Relaxed point defects in As2Ga4O9 (Pmc21)

Each is one defect in a periodic cell, named by the atoms that it adds and removes. Nearby atoms may have rearranged, and its site needn't be the most stable one. Unless it was free, the lattice is the bulk crystal's, which may come from another functional.

N in place of one O atom (As16Ga32NO71, charge -1), loosely relaxed in r2SCAN:
120
Lattice="-5.7827 0 7.9512 5.7827 0 7.9512 0 15.9056 0" pbc="T T T"
O 0 3.046 0.851
O 0.001 10.817 0.935
Ga -0.001 7.177 1.11
As 0.001 15.499 1.579
O -1.451 4.482 2.503
O 1.45 4.485 2.499
O -1.477 12.639 2.523
O 1.478 12.632 2.529
As 0.001 3.306 2.602
Ga -0.002 11.468 2.773
O -0.001 6.814 2.928
O 0.001 15.102 3.313
O -0.021 9.891 3.709
Ga -1.422 5.979 3.919
Ga 1.423 5.981 3.917
Ga -1.442 13.887 3.999
Ga 1.442 13.888 4
O -2.922 2.07 4.118
O 2.916 2.071 4.117
N 0 12.763 4.681
O -2.894 5.142 4.832
O 0.001 5.074 4.837
O 2.893 5.143 4.832
O 1.558 7.605 5.047
O -1.556 7.596 5.056
Ga -0.003 8.736 5.066
O -2.92 13.066 5.081
O 2.921 13.069 5.084
As -2.919 11.3 5.312
As 2.921 11.304 5.314
Ga -2.895 3.353 5.387
Ga 2.893 3.353 5.386
As -0.001 0.435 5.532
O -1.332 15.131 5.681
O 1.333 15.132 5.679
As -2.903 7.466 6.286
As 2.899 7.472 6.282
As 0.001 12.604 6.435
O -4.352 11.425 6.523
O -1.506 11.391 6.485
O 1.502 11.392 6.484
O 4.349 11.43 6.527
O -4.328 3.328 6.599
O -1.452 3.31 6.587
O 1.452 3.312 6.589
O 4.328 3.327 6.596
Ga -0.001 4.509 6.617
O -2.915 9.204 6.706
O 2.916 9.208 6.705
Ga -2.876 15.072 6.789
Ga 2.877 15.072 6.786
O 0 9.07 6.885
O 0.001 0.869 7.304
O -2.893 0.964 7.254
O 2.894 0.965 7.253
O -0.006 5.865 7.814
Ga -4.379 9.941 7.942
Ga -1.421 9.922 7.873
Ga 1.42 9.922 7.874
Ga 4.379 9.942 7.944
Ga -4.313 1.98 7.98
Ga -1.466 1.97 7.98
Ga 1.467 1.97 7.98
Ga 4.314 1.98 7.98
O -2.838 13.881 8.115
O 2.825 13.885 8.115
O 0 3.03 8.807
O -2.875 10.737 8.827
O 0 10.75 8.847
O 2.873 10.739 8.827
O -2.884 2.852 9.025
O 2.885 2.852 9.025
O -4.222 8.278 9.025
O -1.555 8.269 8.996
O 1.556 8.267 8.994
O 4.222 8.281 9.028
Ga 0 7.159 9.051
As -2.886 4.609 9.269
As 2.888 4.608 9.27
Ga -2.861 12.547 9.333
Ga 2.858 12.549 9.332
As 0.002 15.48 9.521
O -4.443 0.833 9.667
O -1.333 0.807 9.676
O 1.335 0.808 9.676
O 4.444 0.832 9.666
As -2.878 8.426 10.242
As 2.878 8.427 10.243
O 1.441 4.488 10.45
O -1.442 4.485 10.452
As 0.001 3.3 10.557
Ga -0.001 11.373 10.597
O -1.439 12.588 10.566
O 1.438 12.587 10.567
O -2.887 6.678 10.679
O 2.888 6.679 10.68
Ga -2.894 0.816 10.792
Ga 2.896 0.816 10.793
O 0 6.829 10.875
O -2.9 14.943 11.258
O 2.901 14.944 11.261
O 0.001 15.036 11.278
O -0.001 10.03 11.817
Ga -1.418 5.982 11.867
Ga 1.419 5.983 11.866
Ga -1.47 13.92 11.957
Ga 1.471 13.919 11.958
O 0.001 5.08 12.789
O 0 12.874 12.802
O -1.537 7.603 13.004
O 1.538 7.604 13.003
Ga 0 8.75 13.067
As 0.002 0.427 13.491
O -1.329 15.111 13.648
O 1.331 15.109 13.649
Ga 0 4.524 14.574
As 0.002 12.613 14.559
O -0.001 9.068 14.891
O 0.001 0.888 15.242
O -0.006 5.89 15.763

N in place of one O atom (As16Ga32NO71, charge +1), loosely relaxed in r2SCAN:
120
Lattice="-5.7827 0 7.9512 5.7827 0 7.9512 0 15.9056 0" pbc="T T T"
O 0.001 10.805 0.817
O 0.001 3.02 0.865
Ga 0.001 7.142 1.134
As 0.001 15.486 1.556
Ga -0.002 11.856 2.271
O 1.472 12.95 2.286
O -1.471 12.958 2.282
As 0.002 3.233 2.61
O -1.437 4.438 2.56
O 1.438 4.44 2.557
O 0 6.763 2.961
O 0.003 15.134 3.313
Ga -1.454 5.959 3.922
Ga 1.454 5.96 3.921
Ga -1.467 13.964 3.955
Ga 1.47 13.96 3.955
O -2.809 2.069 4.121
O 2.804 2.067 4.121
O -0.013 11.419 4.083
N 0 12.75 4.68
O -2.922 5.116 4.824
O 2.92 5.114 4.826
O -2.86 12.995 4.985
O 2.865 12.991 4.982
O 0.001 5.347 5.094
O -1.615 7.482 5.236
O 1.615 7.484 5.233
As -2.833 11.242 5.253
As 2.843 11.237 5.252
Ga -2.925 3.338 5.391
Ga 2.923 3.335 5.39
As 0.004 0.456 5.485
O -1.309 15.119 5.614
O 1.311 15.113 5.616
Ga 0 7.29 6.154
As -3.064 7.414 6.343
As 3.059 7.408 6.347
O -4.324 11.38 6.431
O 4.324 11.382 6.436
O -1.423 11.31 6.468
O 1.425 11.305 6.463
As 0.004 12.552 6.542
O -4.346 3.303 6.6
O -1.484 3.318 6.609
O 1.484 3.318 6.61
O 4.347 3.3 6.597
Ga 0 4.407 6.745
O -2.913 9.157 6.746
O 2.917 9.153 6.747
Ga -2.845 15.085 6.743
Ga 2.847 15.082 6.744
O -2.892 0.961 7.22
O 2.894 0.958 7.222
O 0.001 0.871 7.274
O 0.001 8.788 7.251
O -0.002 6.106 7.66
Ga -4.348 9.915 7.865
Ga -1.447 9.915 7.923
Ga 1.449 9.914 7.922
Ga 4.351 9.915 7.865
Ga -1.473 1.94 7.974
Ga 1.475 1.94 7.976
Ga 4.32 1.949 7.971
Ga -4.319 1.951 7.972
O -2.529 13.841 7.969
O 2.521 13.84 7.971
O 0 3.109 8.736
O -2.912 10.787 8.808
O 0.002 10.843 8.776
O 2.913 10.786 8.808
O -2.896 2.83 9.032
O 2.899 2.831 9.031
Ga 0 7.392 9.1
O -4.279 8.317 9.068
O 4.282 8.32 9.071
O -1.63 8.365 9.159
O 1.631 8.364 9.16
Ga -2.781 12.61 9.248
Ga 2.781 12.609 9.249
As -2.934 4.578 9.281
As 2.941 4.578 9.281
As 0.002 15.482 9.52
O -4.431 0.807 9.637
O 4.434 0.807 9.638
O -1.316 0.843 9.668
O 1.318 0.845 9.67
As -2.984 8.467 10.338
As 2.987 8.467 10.337
O -1.446 4.502 10.416
O 1.446 4.505 10.41
As 0.002 3.326 10.512
O -1.443 12.582 10.545
Ga -0.002 11.382 10.573
O 1.45 12.57 10.555
O -2.924 6.703 10.714
O 2.927 6.703 10.712
Ga -2.883 0.844 10.774
Ga 2.885 0.845 10.776
O -0.001 6.808 10.842
O -2.847 14.983 11.272
O 0.002 15.028 11.271
O 2.849 14.984 11.271
O -0.041 9.971 11.704
Ga -1.417 5.973 11.838
Ga 1.416 5.975 11.834
Ga -1.466 13.895 11.943
Ga 1.469 13.894 11.945
O 0.001 12.831 12.743
O 0.002 5.071 12.768
O -1.524 7.606 12.969
O 1.528 7.62 12.955
Ga -0.003 8.768 13.017
As 0.001 0.357 13.504
O -1.327 15.03 13.671
O 1.329 15.03 13.67
As 0.002 12.542 14.484
Ga -0.001 4.517 14.56
O 0.001 9.05 14.848
O 0.001 0.847 15.243
O -0.009 5.876 15.765

N in place of one O atom (As16Ga32NO71, atomic moments summing to 0.7 μB), loosely relaxed in r2SCAN:
120
Lattice="-5.7827 0 7.9512 5.7827 0 7.9512 0 15.9056 0" pbc="T T T"
O 0 3.038 0.851
O 0.003 10.783 0.858
Ga -0.001 7.161 1.093
As 0.002 15.502 1.577
O -1.443 4.495 2.493
O 1.442 4.5 2.487
As 0.003 3.314 2.6
Ga -0.002 11.409 2.597
O -1.443 12.62 2.562
O 1.448 12.608 2.575
O -0.001 6.856 2.923
O 0.002 15.078 3.316
Ga -1.418 5.985 3.904
Ga 1.419 5.988 3.902
O -0.026 10.199 3.964
Ga -1.467 13.926 3.997
Ga 1.469 13.925 3.998
O -2.938 2.064 4.129
O 2.917 2.064 4.128
O 0.002 5.091 4.831
O -2.886 5.152 4.83
O 2.885 5.153 4.83
N 0.001 12.946 4.885
O -1.547 7.633 5.012
O 1.549 7.641 5.007
Ga -0.002 8.765 5.074
O -2.9 13.068 5.082
O 2.905 13.066 5.079
As -2.872 11.308 5.306
As 2.89 11.306 5.302
Ga -2.893 3.359 5.386
Ga 2.89 3.36 5.385
As 0 0.455 5.532
O -1.337 15.145 5.667
O 1.34 15.149 5.663
As -2.879 7.467 6.256
As 2.878 7.466 6.255
O -4.332 11.408 6.484
O -1.456 11.404 6.523
O 1.458 11.391 6.507
O 4.335 11.415 6.493
O -4.324 3.328 6.6
O -1.449 3.306 6.583
O 1.452 3.31 6.589
O 4.325 3.322 6.595
Ga 0 4.51 6.61
As 0.009 12.571 6.649
O -2.889 9.208 6.691
O 2.895 9.207 6.691
Ga -2.878 15.065 6.805
Ga 2.877 15.063 6.804
O 0 9.053 6.904
O 0.002 0.867 7.299
O 2.897 0.949 7.27
O -2.895 0.952 7.268
O -0.016 5.882 7.791
Ga -4.355 9.903 7.879
Ga -1.419 9.904 7.895
Ga 1.423 9.902 7.891
Ga 4.359 9.904 7.881
Ga -4.311 1.983 7.981
Ga -1.466 1.97 7.98
Ga 1.468 1.97 7.982
Ga 4.313 1.982 7.981
O -2.753 13.838 8.103
O 2.703 13.828 8.093
O 0 3.03 8.804
O -2.894 10.736 8.819
O 2.895 10.737 8.817
O 0.004 10.783 8.833
O -2.885 2.847 9.033
O 2.888 2.844 9.035
O -4.229 8.282 9.014
O -1.553 8.273 9.01
O 1.555 8.267 9.004
O 4.231 8.288 9.021
Ga -0.001 7.149 9.051
As -2.882 4.607 9.262
As 2.887 4.604 9.263
Ga -2.869 12.536 9.356
Ga 2.866 12.538 9.355
As 0 15.479 9.519
O -4.446 0.824 9.672
O -1.33 0.808 9.676
O 1.331 0.806 9.674
O 4.446 0.822 9.673
As -2.885 8.42 10.242
As 2.882 8.419 10.241
O -1.443 4.486 10.449
O 1.443 4.488 10.446
As 0.001 3.298 10.556
Ga -0.002 11.368 10.607
O -1.455 12.564 10.588
O 1.461 12.551 10.6
O -2.888 6.675 10.665
O 2.891 6.675 10.665
Ga -2.889 0.829 10.788
Ga 2.888 0.83 10.788
O 0 6.832 10.877
O -2.884 14.94 11.235
O 2.886 14.941 11.234
O 0.002 15.023 11.278
O -0.032 10.009 11.799
Ga -1.419 5.972 11.86
Ga 1.42 5.973 11.859
Ga -1.465 13.918 11.959
Ga 1.469 13.917 11.96
O 0.001 5.073 12.783
O 0.001 12.861 12.789
O -1.552 7.594 12.993
O 1.555 7.602 12.987
Ga -0.001 8.719 13.032
As 0 0.407 13.509
O -1.327 15.078 13.67
O 1.331 15.082 13.665
As 0.005 12.585 14.534
Ga -0.002 4.515 14.567
O 0.001 9.052 14.853
O 0.002 0.878 15.253
O -0.016 5.892 15.741

N in place of one O atom (As16Ga32NO71, charge +3, atomic moments summing to 1.5 μB), loosely relaxed in r2SCAN:
120
Lattice="-5.7827 0 7.9512 5.7827 0 7.9512 0 15.9056 0" pbc="T T T"
O 0 10.798 0.791
O 0.001 3.008 0.872
Ga -0.001 7.111 1.144
As 0 15.5 1.519
Ga 0.003 11.978 2.102
O -1.502 12.932 2.349
O 1.505 12.935 2.349
As 0.001 3.24 2.613
O -1.437 4.44 2.562
O 1.435 4.442 2.56
O -0.001 6.778 2.97
O 0.002 15.057 3.308
Ga -1.452 5.957 3.919
Ga 1.45 5.959 3.918
Ga -1.538 14.092 3.938
Ga 1.542 14.094 3.938
O 0.013 11.448 4.077
O -2.824 2.051 4.152
O 2.818 2.053 4.151
N -0.001 12.575 4.641
O -2.922 5.129 4.834
O 2.918 5.129 4.836
O -2.821 13.034 4.971
O 2.823 13.031 4.967
O 0 5.343 5.088
O -1.615 7.483 5.243
O 1.613 7.486 5.24
As -2.849 11.29 5.294
As 2.854 11.287 5.292
Ga -2.928 3.348 5.392
Ga 2.927 3.348 5.392
As 0.004 0.469 5.479
O -1.308 15.112 5.595
O 1.313 15.108 5.598
Ga -0.001 7.294 6.156
As -3.083 7.381 6.32
As 3.077 7.377 6.325
O -4.3 11.437 6.445
O 4.3 11.438 6.448
O -1.411 11.294 6.524
O 1.411 11.291 6.522
O -4.341 3.301 6.61
O -1.486 3.316 6.607
O 1.485 3.316 6.607
O 4.342 3.299 6.607
Ga 0 4.407 6.736
O -2.937 9.144 6.725
O 2.937 9.141 6.725
Ga -2.824 15.067 6.758
Ga 2.829 15.065 6.762
As 0.005 12.349 7.129
O -2.892 0.933 7.244
O 0.002 0.856 7.247
O 2.894 0.931 7.247
O 0 8.823 7.253
O -0.002 6.118 7.667
Ga 4.355 9.883 7.85
Ga -1.507 9.828 7.882
Ga 1.508 9.825 7.882
Ga -4.355 9.883 7.85
O -2.465 13.77 7.938
O 2.461 13.767 7.941
Ga -1.47 1.945 7.961
Ga 1.471 1.946 7.963
Ga -4.315 1.956 7.973
Ga 4.317 1.957 7.973
O 0.003 11.09 8.6
O -0.001 3.106 8.725
O -2.911 10.772 8.807
O 2.911 10.769 8.808
O -4.283 8.308 9.048
O -2.898 2.801 9.059
O 2.9 2.804 9.056
Ga -0.002 7.353 9.133
O 4.283 8.31 9.05
O -1.602 8.392 9.185
O 1.601 8.391 9.187
As -2.939 4.561 9.284
As 2.942 4.563 9.282
Ga -2.772 12.59 9.251
Ga 2.774 12.586 9.255
As 0.002 15.491 9.515
O -4.44 0.788 9.649
O -1.303 0.846 9.64
O 1.304 0.848 9.64
O 4.442 0.789 9.652
As -3.005 8.46 10.341
As 3.005 8.46 10.342
O -1.45 4.497 10.413
O 1.448 4.501 10.407
As 0.002 3.321 10.503
Ga 0 11.434 10.612
O -1.447 12.591 10.554
O 1.452 12.584 10.562
Ga -2.855 0.914 10.743
Ga 2.856 0.912 10.744
O -2.925 6.705 10.7
O 2.926 6.704 10.699
O -0.002 6.805 10.865
O -2.796 15.03 11.219
O 2.799 15.027 11.216
O 0.002 15.044 11.274
O -0.028 9.948 11.606
Ga -1.417 5.951 11.834
Ga 1.416 5.952 11.83
Ga -1.454 13.934 11.945
Ga 1.458 13.934 11.948
O 0.001 12.827 12.731
O 0.001 5.056 12.768
O -1.527 7.607 12.942
O 1.529 7.618 12.93
Ga -0.002 8.752 12.953
As 0 0.346 13.533
O -1.325 14.995 13.697
O 1.329 14.999 13.693
As 0.001 12.584 14.476
Ga 0 4.511 14.562
O 0 9.113 14.778
O 0.001 0.824 15.273
O -0.007 5.882 15.75

N in place of one O atom (As16Ga32NO71, charge +2, atomic moments summing to 0.8 μB), loosely relaxed in r2SCAN:
120
Lattice="-5.7827 0 7.9512 5.7827 0 7.9512 0 15.9056 0" pbc="T T T"
O 0.001 10.8 0.826
O 0.001 3.018 0.861
Ga 0.001 7.127 1.139
As 0.002 15.504 1.517
Ga 0 11.905 2.217
O -1.49 12.931 2.337
O 1.491 12.93 2.338
As 0.001 3.237 2.608
O -1.438 4.437 2.557
O 1.437 4.44 2.554
O -0.001 6.765 2.965
O 0.002 15.108 3.294
Ga -1.453 5.957 3.924
Ga 1.451 5.959 3.923
Ga -1.501 14.046 3.922
Ga 1.505 14.045 3.923
O -2.805 2.054 4.132
O 2.802 2.053 4.13
O -0.002 11.464 4.118
N 0.003 12.656 4.712
O -2.922 5.119 4.826
O 2.918 5.118 4.829
O -2.817 13.016 4.975
O 2.822 13.011 4.969
O 0 5.344 5.094
O -1.615 7.482 5.242
O 1.613 7.485 5.239
As -2.862 11.259 5.281
As 2.869 11.254 5.278
Ga -2.924 3.342 5.384
Ga 2.922 3.34 5.383
As 0.005 0.452 5.482
O -1.301 15.09 5.601
O 1.306 15.085 5.604
Ga -0.001 7.282 6.159
As -3.065 7.412 6.34
As 3.059 7.405 6.345
O -1.419 11.295 6.489
O 1.419 11.291 6.486
O -4.307 11.427 6.453
O 4.307 11.428 6.456
O -4.345 3.301 6.594
O -1.483 3.312 6.601
O 1.483 3.311 6.602
O 4.345 3.299 6.591
Ga 0 4.402 6.74
O -2.917 9.165 6.746
O 2.921 9.162 6.746
As 0.004 12.486 6.678
Ga -2.843 15.077 6.742
Ga 2.847 15.075 6.747
O -2.889 0.95 7.216
O 2.891 0.948 7.219
O 0.002 0.857 7.255
O 0.001 8.781 7.263
O -0.004 6.099 7.662
Ga -4.347 9.901 7.871
Ga -1.454 9.885 7.94
Ga 1.457 9.883 7.937
Ga 4.35 9.9 7.869
Ga -1.472 1.943 7.963
Ga 1.474 1.943 7.965
Ga -4.316 1.959 7.961
Ga 4.318 1.959 7.961
O -2.541 13.814 7.956
O 2.533 13.814 7.961
O 0 3.108 8.725
O -2.916 10.782 8.82
O 2.918 10.78 8.818
O 0.003 10.873 8.753
O -2.897 2.818 9.038
O 2.9 2.82 9.037
Ga -0.001 7.372 9.106
O -4.282 8.312 9.065
O 4.284 8.314 9.065
O -1.625 8.365 9.177
O 1.626 8.365 9.178
As -2.935 4.574 9.28
As 2.941 4.576 9.277
Ga -2.77 12.6 9.253
Ga 2.769 12.596 9.255
As 0.004 15.479 9.512
O -4.43 0.798 9.626
O -1.304 0.844 9.645
O 1.309 0.848 9.648
O 4.435 0.799 9.628
As -2.994 8.459 10.345
As 2.997 8.459 10.344
O -1.449 4.499 10.414
O 1.447 4.504 10.407
As 0.002 3.327 10.505
Ga -0.002 11.382 10.572
O -1.441 12.586 10.552
O 1.449 12.571 10.565
Ga -2.864 0.882 10.744
Ga 2.87 0.882 10.747
O -2.927 6.699 10.712
O 2.93 6.699 10.71
O -0.002 6.809 10.85
O -2.817 15.011 11.238
O 2.819 15.01 11.235
O 0.002 15.036 11.268
O -0.054 9.986 11.71
Ga -1.418 5.967 11.839
Ga 1.416 5.97 11.833
Ga -1.46 13.908 11.94
Ga 1.463 13.907 11.943
O 0.002 5.064 12.763
O 0.001 12.838 12.75
O -1.524 7.603 12.97
O 1.53 7.622 12.952
Ga -0.004 8.758 13.003
As 0.001 0.358 13.504
O -1.326 15.02 13.669
O 1.329 15.021 13.667
As 0.001 12.58 14.491
Ga 0 4.517 14.556
O 0.002 9.091 14.829
O 0.001 0.839 15.246
O -0.008 5.878 15.756
